Relaxed structures: Cmcm AgCuS(010) on F-43m InP(110)

3 cells of AgCuS(010) on 4 of InP(110), with [001] along [1-10]; the film is strained by +2.6% and −0.2% in the plane and −0.6% along its normal. The learned potential PET-MAD placed the film on the substrate, for up to three pairs of terminations. DFT then relaxed up to 6 Å on each side of the interface, with the rest of the substrate held and the rest of the film rigid, and the same atoms of each slab alone.

The interface (42 Ag, 42 Cu, 44 In, 44 P and 42 S atoms), relaxed in r2SCAN+rVV10:
214
Lattice="8.3241 0 0 0 11.772 0 0 0 60.48" pbc="T T F"
P 2.079 4.235 7.713
P 6.241 4.235 7.713
P 2.079 10.121 7.713
P 6.241 10.121 7.713
In 4.16 5.468 8.374
In 8.322 5.468 8.374
In 4.16 11.354 8.374
In 8.322 11.354 8.374
In 2.084 2.93 9.933
In 6.246 2.93 9.933
In 2.084 8.816 9.933
In 6.246 8.816 9.933
P 0.002 1.466 10.033
P 4.164 1.466 10.033
P 0.002 7.352 10.033
P 4.164 7.352 10.033
P 2.082 4.383 12.067
P 6.244 4.383 12.067
In 0.002 5.865 12.127
In 4.164 5.865 12.127
P 2.082 10.269 12.067
P 6.244 10.269 12.067
In 0.002 11.752 12.127
In 4.164 11.752 12.127
P 0 1.472 14.173
P 4.162 1.472 14.173
In 2.081 2.943 14.173
In 6.243 2.943 14.173
P 0 7.358 14.173
P 4.162 7.358 14.173
In 2.081 8.829 14.173
In 6.243 8.829 14.173
In 0 0 16.254
In 4.162 0 16.254
P 2.081 4.415 16.254
P 6.243 4.415 16.254
In 0 5.886 16.254
In 4.162 5.886 16.254
P 2.081 10.3 16.254
P 6.243 10.3 16.254
P 0 1.472 18.335
P 4.162 1.472 18.335
In 2.081 2.943 18.335
In 6.243 2.943 18.335
P 0 7.358 18.335
P 4.162 7.358 18.335
In 2.081 8.829 18.335
In 6.243 8.829 18.335
In 0 0 20.416
In 4.162 0 20.416
P 2.081 4.415 20.416
P 6.243 4.415 20.416
In 0 5.886 20.416
In 4.162 5.886 20.416
P 2.081 10.3 20.416
P 6.243 10.3 20.416
P 0 1.472 22.497
P 4.162 1.472 22.497
In 2.081 2.943 22.497
In 6.243 2.943 22.497
P 0 7.358 22.497
P 4.162 7.358 22.497
In 2.081 8.829 22.497
In 6.243 8.829 22.497
In 8.313 5.87 24.549
In 4.171 0.006 24.554
P 2.074 4.41 24.565
P 6.259 4.367 24.609
In 4.181 5.848 24.562
P 2.084 10.332 24.556
P 6.228 10.284 24.63
In 8.304 11.769 24.569
P 4.135 1.551 26.621
P 0.015 7.436 26.55
In 2.163 8.782 26.563
P 0.035 1.441 26.674
In 6.278 2.916 26.739
In 2.045 3.047 26.72
P 4.142 7.242 26.664
In 6.17 8.751 26.708
In 4.157 11.526 28.325
In 0.14 11.5 28.528
P 6.179 4.674 28.581
In 0.099 5.933 28.573
P 2.056 4.377 28.845
P 2.207 10.043 28.792
P 6.235 10.207 28.923
In 3.991 6.071 29
Ag 5.463 8.029 30.297
S 8.152 7.614 30.507
Ag 1.541 2.814 30.628
S 6.192 3.975 30.613
Cu 2.916 8.972 30.596
S 0.119 0.521 30.864
Cu 7.382 9.841 31.021
Ag 4.88 10.791 31.165
Cu 7.311 2.301 31.324
Cu 6.966 5.917 31.396
Cu 3.619 6.639 31.549
Ag 2.176 0.333 32.027
Cu 3.454 2.806 32.565
S 2.627 4.815 32.578
Ag 1.158 8.322 32.566
S 3.646 8.606 32.707
S 4.363 0.834 32.802
Ag 5.135 4.858 33.072
S 7.36 10.264 33.325
S 7.445 2.427 33.567
S 7.258 6.392 33.611
Cu 7.33 0.401 34.541
Ag 1.308 2.114 34.52
Cu 7.516 8.433 34.546
Ag 1.221 10.54 34.533
Cu 7.401 4.388 34.551
Ag 1.161 6.27 34.632
Ag 5.264 10.063 34.674
Cu 3.113 4.361 34.811
Cu 3.492 0.432 34.875
Cu 3.044 8.334 34.922
Ag 5.38 2.594 34.968
Ag 5.393 6.769 35.205
S 3.179 2.461 36.057
S 3.179 6.385 36.057
S 3.179 10.309 36.057
S 7.34 0.505 36.806
S 7.34 4.429 36.806
S 7.34 8.353 36.806
Cu 7.344 2.466 37.875
Cu 7.344 6.39 37.875
Cu 7.344 10.314 37.875
Ag 1.103 0.499 38.091
Ag 5.263 0.504 38.107
Ag 1.103 4.423 38.091
Ag 5.263 4.428 38.107
Ag 1.103 8.347 38.091
Ag 5.263 8.352 38.107
Cu 3.181 2.463 38.325
Cu 3.181 6.387 38.325
Cu 3.181 10.311 38.325
S 3.179 0.499 39.396
S 3.179 4.423 39.396
S 3.179 8.347 39.396
S 7.34 2.467 40.145
S 7.34 6.391 40.145
S 7.34 10.315 40.145
Cu 7.344 0.504 41.214
Cu 7.344 4.428 41.214
Cu 7.344 8.352 41.214
Ag 1.103 2.461 41.43
Ag 5.263 2.466 41.446
Ag 1.103 6.385 41.43
Ag 5.263 6.39 41.446
Ag 1.103 10.309 41.43
Ag 5.263 10.314 41.446
Cu 3.181 0.501 41.665
Cu 3.181 4.425 41.665
Cu 3.181 8.349 41.665
S 3.179 2.461 42.735
S 3.179 6.385 42.735
S 3.179 10.309 42.735
S 7.34 0.505 43.484
S 7.34 4.429 43.484
S 7.34 8.353 43.484
Cu 7.344 2.466 44.554
Cu 7.344 6.39 44.554
Cu 7.344 10.314 44.554
Ag 1.103 0.499 44.77
Ag 5.263 0.504 44.786
Ag 1.103 4.423 44.77
Ag 5.263 4.428 44.786
Ag 1.103 8.347 44.77
Ag 5.263 8.352 44.786
Cu 3.181 2.463 45.004
Cu 3.181 6.387 45.004
Cu 3.181 10.311 45.004
S 3.179 0.499 46.074
S 3.179 4.423 46.074
S 3.179 8.347 46.074
S 7.34 2.467 46.823
S 7.34 6.391 46.823
S 7.34 10.315 46.823
Cu 7.337 0.503 47.914
Cu 7.337 4.427 47.914
Cu 7.337 8.351 47.914
Ag 1.128 2.462 48.054
Ag 5.237 2.461 48.072
Ag 1.128 6.386 48.054
Ag 5.237 6.385 48.072
Ag 1.128 10.31 48.054
Ag 5.237 10.309 48.072
Cu 3.184 0.499 48.338
Cu 3.184 4.424 48.338
Cu 3.184 8.348 48.338
S 3.176 2.461 49.403
S 3.176 6.385 49.403
S 3.176 10.309 49.403
S 7.346 0.502 50.23
S 7.346 4.426 50.23
S 7.346 8.35 50.23
Cu 7.321 2.464 50.974
Cu 7.321 6.388 50.974
Cu 7.321 10.312 50.974
Ag 1.172 0.506 51.425
Ag 5.195 0.503 51.431
Ag 1.172 4.43 51.425
Ag 5.195 4.427 51.431
Ag 1.172 8.354 51.425
Ag 5.195 8.351 51.431
Cu 3.183 2.465 51.731
Cu 3.183 6.389 51.731
Cu 3.183 10.313 51.731
S 3.183 0.502 52.793
S 3.183 4.426 52.793
S 3.183 8.35 52.793

The strained slab of Cmcm AgCuS(010) alone (42 Ag, 42 Cu and 42 S atoms), relaxed in r2SCAN+rVV10:
126
Lattice="8.3241 0 0 0 11.772 0 0 0 35.84" pbc="T T F"
S 7.367 8.35 6.618
S 7.61 0.499 6.66
S 7.616 4.428 6.654
Cu 7.369 2.467 7.644
Cu 7.478 6.397 7.635
Cu 7.467 10.302 7.638
Ag 5.483 0.356 7.85
Ag 5.486 4.592 7.837
Ag 5.364 8.35 7.999
Ag 1.068 8.352 7.959
Ag 1.196 4.2 8.149
Ag 1.192 0.731 8.15
Cu 3.658 6.294 9.025
Cu 3.643 10.457 9.034
S 3.413 0.804 9.128
S 3.417 4.176 9.127
S 3.158 8.374 9.142
Cu 4.969 2.489 9.469
S 7.182 2.459 10.015
S 7.383 6.39 9.98
S 7.379 10.301 9.982
Cu 7.366 0.489 11.028
Ag 1.197 2.467 10.989
Cu 7.366 4.43 11.027
Cu 7.414 8.345 11.045
Ag 1.158 6.278 11.196
Ag 1.155 10.408 11.197
Cu 3.302 0.481 11.395
Cu 3.31 4.42 11.405
Ag 5.334 6.447 11.365
Cu 3.181 8.337 11.445
Ag 5.332 10.245 11.364
Ag 5.569 2.462 12.114
S 3.173 2.457 12.568
S 3.173 6.381 12.568
S 3.173 10.305 12.568
S 7.334 0.5 13.316
S 7.334 4.424 13.316
S 7.334 8.348 13.316
Cu 7.338 2.461 14.386
Cu 7.338 6.385 14.386
Cu 7.338 10.309 14.386
Ag 1.097 0.494 14.602
Ag 5.257 0.5 14.618
Ag 1.097 4.418 14.602
Ag 5.257 4.424 14.618
Ag 1.097 8.342 14.602
Ag 5.257 8.348 14.618
Cu 3.175 2.459 14.836
Cu 3.175 6.383 14.836
Cu 3.175 10.307 14.836
S 3.173 0.495 15.907
S 3.173 4.419 15.907
S 3.173 8.343 15.907
S 7.334 2.462 16.656
S 7.334 6.386 16.656
S 7.334 10.31 16.656
Cu 7.338 0.499 17.725
Cu 7.338 4.423 17.725
Cu 7.338 8.347 17.725
Ag 1.097 2.457 17.941
Ag 1.097 6.38 17.941
Ag 1.097 10.305 17.941
Ag 5.257 2.462 17.957
Ag 5.257 6.386 17.957
Ag 5.257 10.31 17.957
Cu 3.175 0.497 18.176
Cu 3.175 4.421 18.176
Cu 3.175 8.345 18.176
S 3.173 2.457 19.246
S 3.173 6.381 19.246
S 3.173 10.305 19.246
S 7.334 0.5 19.995
S 7.334 4.424 19.995
S 7.334 8.348 19.995
Cu 7.338 2.461 21.064
Cu 7.338 6.385 21.064
Cu 7.338 10.309 21.064
Ag 1.097 0.494 21.28
Ag 5.257 0.5 21.296
Ag 1.097 4.418 21.28
Ag 5.257 4.424 21.296
Ag 1.097 8.342 21.28
Ag 5.257 8.348 21.296
Cu 3.175 2.459 21.515
Cu 3.175 6.383 21.515
Cu 3.175 10.307 21.515
S 3.173 0.495 22.585
S 3.173 4.419 22.585
S 3.173 8.343 22.585
S 7.334 2.462 23.334
S 7.334 6.386 23.334
S 7.334 10.31 23.334
Cu 7.331 0.499 24.425
Cu 7.331 4.423 24.425
Cu 7.331 8.347 24.425
Ag 1.122 2.457 24.565
Ag 5.231 2.457 24.583
Ag 1.122 6.381 24.565
Ag 5.231 6.381 24.583
Ag 1.122 10.305 24.565
Ag 5.231 10.305 24.583
Cu 3.178 0.495 24.849
Cu 3.178 4.419 24.849
Cu 3.178 8.343 24.849
S 3.17 2.456 25.914
S 3.17 6.38 25.914
S 3.17 10.304 25.914
S 7.34 0.498 26.741
S 7.34 4.422 26.741
S 7.34 8.346 26.741
Cu 7.315 2.46 27.485
Cu 7.315 6.384 27.485
Cu 7.315 10.308 27.485
Ag 1.166 0.502 27.935
Ag 5.189 0.499 27.942
Ag 1.166 4.426 27.935
Ag 5.189 4.423 27.942
Ag 1.166 8.35 27.935
Ag 5.189 8.347 27.942
Cu 3.177 2.46 28.241
Cu 3.177 6.384 28.241
Cu 3.177 10.308 28.241
S 3.177 0.498 29.304
S 3.177 4.421 29.304
S 3.177 8.345 29.304
